Relaxed structures from a DFT study of gaseous aniline

They can include metastable forms and fragments. An ion may have rearranged or come apart. Learned potentials proposed many of the starting structures.

The cation of the molecule with SMILES Nc1ccccc1 (6 C, 7 H and 1 N atoms, charge +1, doublet), relaxed in ωB97X-D3(BJ):
14
pbc="F F F"
N 2.225 -0.241 0.198
C 0.911 -0.098 0.081
C 0.052 -1.249 0.183
C -1.306 -1.087 0.06
C -1.851 0.2 -0.164
C -1.015 1.338 -0.267
C 0.347 1.206 -0.148
H 2.85 0.553 0.129
H 2.645 -1.147 0.36
H 0.493 -2.234 0.357
H -1.97 -1.952 0.135
H -2.934 0.318 -0.261
H -1.456 2.323 -0.441
H 1.01 2.072 -0.223
